Relaxed structures: P4/mmm FePd(001) on P63mc GaN(11-20)

4 cells of FePd(001) on 1 of GaN(11-20), with [010] along [0001]; the film is strained by +2.1% and −4.0% in the plane and +1.1% along its normal. The learned potential PET-MAD placed the film on the substrate, for up to three pairs of terminations. DFT then relaxed up to 6 Å on each side of the interface, with the rest of the substrate held and the rest of the film rigid, and the same atoms of each slab alone.

The strained slab of P4/mmm FePd(001) alone (16 Fe and 16 Pd atoms), relaxed in r2SCAN+rVV10:
32
Lattice="5.1828 0 0 0 5.512 0 0 0 26.88" pbc="T T F"
Fe 1.583 0.557 6.869
Fe 4.175 0.557 6.869
Fe 1.583 3.313 6.869
Fe 4.175 3.313 6.869
Pd 0.288 1.936 8.729
Pd 2.879 1.936 8.729
Pd 0.288 4.692 8.729
Pd 2.879 4.692 8.729
Fe 1.583 0.558 10.619
Fe 4.175 0.558 10.619
Fe 1.583 3.314 10.619
Fe 4.175 3.314 10.619
Pd 0.288 1.936 12.5
Pd 2.879 1.936 12.5
Pd 0.288 4.692 12.5
Pd 2.879 4.692 12.5
Fe 1.583 0.558 14.38
Fe 4.175 0.558 14.38
Fe 1.583 3.314 14.38
Fe 4.175 3.314 14.38
Pd 0.288 1.936 16.261
Pd 2.879 1.936 16.261
Pd 0.288 4.692 16.261
Pd 2.879 4.692 16.261
Fe 1.583 0.558 18.142
Fe 4.175 0.558 18.142
Fe 1.583 3.314 18.142
Fe 4.175 3.314 18.142
Pd 0.288 1.936 20.022
Pd 2.879 1.936 20.022
Pd 0.288 4.692 20.022
Pd 2.879 4.692 20.022
